Relaxed structures from a DFT study of interstitial F in amorphous In-Ga oxide (In:Ga = 1:5)

They can include metastable forms and reference structures, such as a clean host or a free molecule. Learned potentials proposed many of the starting structures, and made any amorphous part.

A periodic cell (FGa60In12O108, charge -1), relaxed in r2SCAN:
181
Lattice="12.9808 0 0 0 12.9808 0 0 0 12.9808" pbc="T T T"
Ga 1.087 10.473 0.049
O 6.373 9.854 0.122
O 12.785 11.813 0.124
O 10.559 8.334 0.506
Ga 0.728 7.402 0.63
O 8.394 0.736 0.659
O 4.591 2.109 0.749
O 2.549 7.372 0.81
O 0.258 1.734 0.896
O 2.075 3.602 0.86
O 12.275 4.347 0.901
O 9.156 10.864 1.047
Ga 6.022 6.275 1.137
O 7.697 3.861 1.158
Ga 12.632 0.088 1.44
Ga 3.91 3.737 1.39
O 5.225 7.908 1.547
In 10.828 2.812 1.647
In 10.758 6.524 1.648
Ga 5.112 0.392 1.732
Ga 7.687 2.086 1.704
O 10.897 0.627 1.784
O 1.53 10.348 1.78
Ga 9.384 12.559 1.792
Ga 10.151 9.519 1.856
Ga 5.853 9.783 1.901
O 4.848 5.242 2.14
O 7.614 6.313 2.08
O 12.785 6.951 2.113
Ga 0.682 3.455 2.202
O 6.001 11.732 2.246
Ga 3.504 8.07 2.259
O 10.11 4.79 2.534
O 4.056 9.867 2.471
O 3.481 12.944 2.603
O 6.356 1.405 2.746
Ga 2.84 11.196 2.84
O 11.071 10.667 2.92
O 8.999 2.515 2.995
Ga 8.181 4.686 2.983
O 0.367 12.553 3.015
O 9.915 8.023 3.073
O 3.665 3.216 3.249
O 12.032 2.956 3.321
O 7.131 9.614 3.305
O 1.142 4.899 3.402
O 8.68 12.257 3.492
O 1.387 2.181 3.553
In 0.059 10.464 3.589
In 7.819 7.617 3.741
Ga 7.021 11.5 3.746
Ga 3.039 1.405 3.787
Ga 0.842 6.851 3.784
O 2.597 7.528 3.752
O 6.599 3.983 3.875
Ga 5.216 5.236 3.969
O 12.754 8.432 4.258
O 1.999 10.517 4.337
In 12.711 1.062 4.36
In 11.169 4.55 4.408
Ga 6.268 2.279 4.498
Ga 2.442 4.07 4.477
O 8.624 5.732 4.483
O 5.894 6.897 4.459
Ga 9.356 1.867 4.709
Ga 11.01 8.094 4.696
O 10.696 0.685 4.86
O 4.658 1.469 4.906
In 10.201 11.565 4.855
O 2.653 0.057 5.167
O 3.791 5.243 5.153
O 12.253 11.498 5.329
O 6.192 12.132 5.298
O 7.714 1.547 5.438
O 11.122 6.384 5.42
O 10.103 9.447 5.501
O 9.797 3.478 5.578
O 1.112 6.242 5.599
Ga 4.437 12.636 5.663
O 2.436 2.946 6.011
In 2.987 7.128 5.974
O 8.026 7.811 5.955
Ga 2.226 10.438 6.134
O 12.305 3.94 6.199
O 0.313 1.163 6.334
Ga 6.245 7.255 6.253
O 3.981 10.88 6.32
O 8.762 11.418 6.436
O 5.942 3.051 6.508
In 9.039 5.924 6.508
Ga 8.568 9.488 6.607
Ga 4.137 2.585 6.687
O 1.678 8.782 6.719
O 4.702 8.053 6.79
O 6.692 9.837 6.794
Ga 1.969 0.454 6.875
Ga 0.016 5.542 6.866
Ga 7.002 11.731 7.005
Ga 12.579 11.58 7.095
O 6.886 5.796 7.212
O 4.077 0.71 7.304
Ga 7.55 1.992 7.278
Ga 0.617 2.737 7.323
Ga 10.657 3.306 7.264
O 1.421 11.68 7.29
Ga 4.939 9.796 7.547
O 9.444 1.885 7.651
O 12.101 9.888 7.826
Ga 0.26 8.455 7.876
O 7.031 0.377 8.044
O 1.042 4.41 8.042
Ga 5.94 4.438 8.021
O 10.142 4.916 8.021
F 9.854 7.362 7.984
O 4.128 3.855 8.13
O 2.796 6.588 8.146
O 12.409 6.793 8.058
O 11.438 12.459 8.207
O 1.793 1.582 8.417
O 11.986 2.546 8.387
O 5.613 11.357 8.42
O 8.833 9.603 8.475
O 7.195 3.206 8.689
Ga 2.668 4.842 8.71
Ga 10.281 0.774 8.851
O 3.573 9.485 8.93
In 10.467 10.725 8.94
Ga 4.644 12.841 8.86
Ga 10.912 6.227 9.249
Ga 2.828 7.874 9.426
O 9.178 12.37 9.53
O 1.023 8.482 9.602
O 3.005 12.344 9.594
Ga 8.242 8.47 9.735
O 5.73 5.269 9.803
Ga 7.359 12.943 9.908
Ga 1.785 0.691 10.04
O 6.525 7.966 10.026
Ga 11.906 2.982 10.169
O 8.901 6.76 10.293
Ga 3.058 10.649 10.308
O 5.468 0.468 10.35
O 10.558 1.772 10.407
Ga 7.091 2.97 10.487
O 2.816 4.85 10.539
O 11.526 4.822 10.518
O 0.108 0.49 10.638
O 11.39 7.6 10.601
Ga 7.128 6.142 10.684
O 11.658 10.51 10.702
Ga 12.71 8.923 10.858
O 7.927 1.431 10.961
Ga 4.556 4.498 11.019
O 3.512 7.511 11.114
O 5.374 2.893 11.173
O 7.263 11.575 11.161
O 7.852 4.441 11.255
O 9.038 9.136 11.28
O 1.552 10.686 11.302
O 0.341 3.21 11.364
O 4.472 10.309 11.406
Ga 12.119 12.19 11.416
O 2.696 1.477 11.533
Ga 9.957 7.572 11.829
In 5.374 8.424 11.775
Ga 9.505 1.298 11.947
Ga 4.586 1.362 11.925
In 9.061 11.027 11.975
Ga 12.596 4.779 12.106
O 10.388 12.63 12.05
Ga 2.746 6.145 12.166
O 0.851 6.154 12.216
Ga 5.768 11.351 12.175
O 6.417 6.661 12.356
Ga 1.438 2.348 12.596
O 4.139 5.04 12.743
O 0.186 8.871 12.661
O 9.958 2.918 12.756
Ga 8.85 4.414 12.761
O 9.881 5.927 12.799
O 4.995 12.792 12.929

A periodic cell (FGa60In12O108, charge -1), relaxed in HSE06:
181
Lattice="12.9808 0 0 0 12.9808 0 0 0 12.9808" pbc="T T T"
Ga 1.068 10.463 0.048
O 6.326 9.839 0.132
O 12.779 11.81 0.117
O 10.536 8.334 0.514
Ga 0.721 7.388 0.626
O 8.399 0.743 0.665
O 4.595 2.106 0.742
O 2.541 7.388 0.802
O 0.289 1.703 0.902
O 2.08 3.583 0.864
O 12.293 4.294 0.897
O 9.157 10.873 1.046
O 7.733 3.863 1.179
Ga 6.027 6.304 1.158
Ga 12.63 0.079 1.44
Ga 3.913 3.731 1.381
O 5.225 7.905 1.63
Ga 5.11 0.393 1.735
Ga 7.702 2.09 1.715
In 10.828 2.813 1.656
In 10.727 6.544 1.666
O 10.897 0.631 1.76
O 1.503 10.378 1.78
Ga 9.384 12.566 1.796
Ga 10.142 9.526 1.857
Ga 5.833 9.781 1.918
O 4.872 5.222 2.124
O 7.622 6.322 2.09
O 12.77 6.92 2.095
Ga 0.689 3.451 2.2
Ga 3.484 8.086 2.257
O 5.99 11.73 2.259
O 4.026 9.883 2.443
O 10.123 4.801 2.551
O 3.479 12.953 2.608
O 6.362 1.408 2.738
Ga 2.82 11.211 2.831
O 11.067 10.661 2.922
O 9.017 2.506 3.001
Ga 8.186 4.695 2.99
O 0.333 12.561 3.031
O 9.893 8.035 3.072
O 3.668 3.215 3.241
O 12.033 2.959 3.323
O 7.115 9.612 3.316
O 1.145 4.897 3.404
O 8.679 12.24 3.488
O 1.391 2.185 3.553
In 0.046 10.473 3.598
O 2.578 7.542 3.744
Ga 7.018 11.495 3.75
Ga 3.044 1.414 3.794
Ga 0.832 6.851 3.772
In 7.808 7.617 3.753
O 6.603 3.977 3.875
Ga 5.22 5.23 3.956
O 12.735 8.432 4.217
O 1.984 10.541 4.332
In 12.705 1.085 4.35
In 11.173 4.546 4.417
Ga 6.281 2.273 4.495
Ga 2.453 4.07 4.463
O 8.612 5.732 4.497
O 5.907 6.877 4.468
Ga 9.368 1.861 4.713
Ga 11 8.1 4.685
O 10.7 0.671 4.842
O 4.671 1.473 4.907
In 10.194 11.558 4.855
O 3.783 5.263 5.123
O 2.668 0.069 5.173
O 12.229 11.465 5.342
O 6.187 12.124 5.302
O 7.725 1.553 5.441
O 11.104 6.39 5.397
O 10.093 9.441 5.499
O 9.821 3.463 5.577
O 1.105 6.27 5.59
Ga 4.442 12.646 5.675
O 2.465 2.949 5.995
In 2.982 7.139 5.955
O 8.021 7.811 5.965
Ga 2.219 10.451 6.124
O 12.309 3.957 6.202
O 0.317 1.19 6.313
Ga 6.243 7.243 6.258
O 3.972 10.885 6.313
O 8.75 11.409 6.42
O 5.959 3.042 6.521
In 9.044 5.938 6.509
Ga 8.565 9.489 6.613
Ga 4.153 2.584 6.683
O 1.673 8.795 6.709
O 4.698 8.058 6.762
O 6.693 9.834 6.817
Ga 1.956 0.462 6.86
Ga 0.043 5.541 6.86
Ga 7 11.728 7.006
Ga 12.563 11.562 7.101
O 6.891 5.795 7.218
O 4.087 0.719 7.308
Ga 7.551 1.987 7.286
Ga 0.618 2.743 7.323
Ga 10.659 3.312 7.269
O 1.404 11.692 7.268
Ga 4.931 9.8 7.532
O 9.448 1.89 7.66
O 12.098 9.88 7.84
Ga 0.264 8.458 7.87
O 1.075 4.413 8.014
Ga 5.959 4.434 8.029
O 10.148 4.924 8.011
O 12.421 6.789 8.043
F 9.855 7.345 8.028
O 7.046 0.37 8.051
O 4.146 3.871 8.113
O 2.802 6.602 8.13
O 11.415 12.446 8.2
O 1.787 1.575 8.405
O 11.997 2.571 8.386
O 5.6 11.366 8.401
O 8.852 9.589 8.476
O 7.2 3.2 8.702
Ga 2.692 4.857 8.689
Ga 10.26 0.759 8.853
O 3.571 9.486 8.926
Ga 4.642 12.843 8.86
In 10.467 10.717 8.956
Ga 10.954 6.215 9.242
Ga 2.824 7.878 9.416
O 9.167 12.357 9.532
O 1.019 8.471 9.596
O 3.003 12.345 9.59
Ga 8.252 8.471 9.746
O 5.743 5.263 9.819
Ga 7.355 12.947 9.921
Ga 1.786 0.692 10.033
O 6.534 7.976 10.037
Ga 11.91 2.969 10.171
O 5.468 0.467 10.348
O 8.877 6.771 10.345
Ga 3.06 10.654 10.303
O 10.567 1.758 10.402
Ga 7.09 2.979 10.499
O 11.545 4.811 10.521
O 2.828 4.869 10.513
O 0.115 0.463 10.623
O 11.394 7.585 10.602
Ga 7.116 6.151 10.717
O 11.681 10.507 10.686
Ga 12.712 8.914 10.854
O 7.936 1.44 10.958
Ga 4.551 4.493 11.016
O 3.506 7.52 11.105
O 5.367 2.888 11.166
O 7.262 11.593 11.192
O 7.832 4.445 11.293
O 9.074 9.159 11.266
O 1.573 10.657 11.316
O 0.344 3.186 11.367
O 4.489 10.321 11.374
Ga 12.115 12.185 11.413
O 2.696 1.472 11.527
In 5.363 8.44 11.74
Ga 9.962 7.569 11.83
Ga 9.51 1.296 11.947
Ga 4.583 1.359 11.925
In 9.049 11.031 11.987
O 10.38 12.62 12.032
Ga 12.612 4.753 12.113
O 0.857 6.133 12.227
Ga 2.747 6.154 12.155
Ga 5.761 11.349 12.189
O 6.372 6.684 12.37
Ga 1.445 2.332 12.604
O 4.11 5.028 12.731
O 0.179 8.857 12.657
O 9.962 2.91 12.764
Ga 8.868 4.411 12.77
O 9.896 5.924 12.815
O 4.992 12.793 12.933
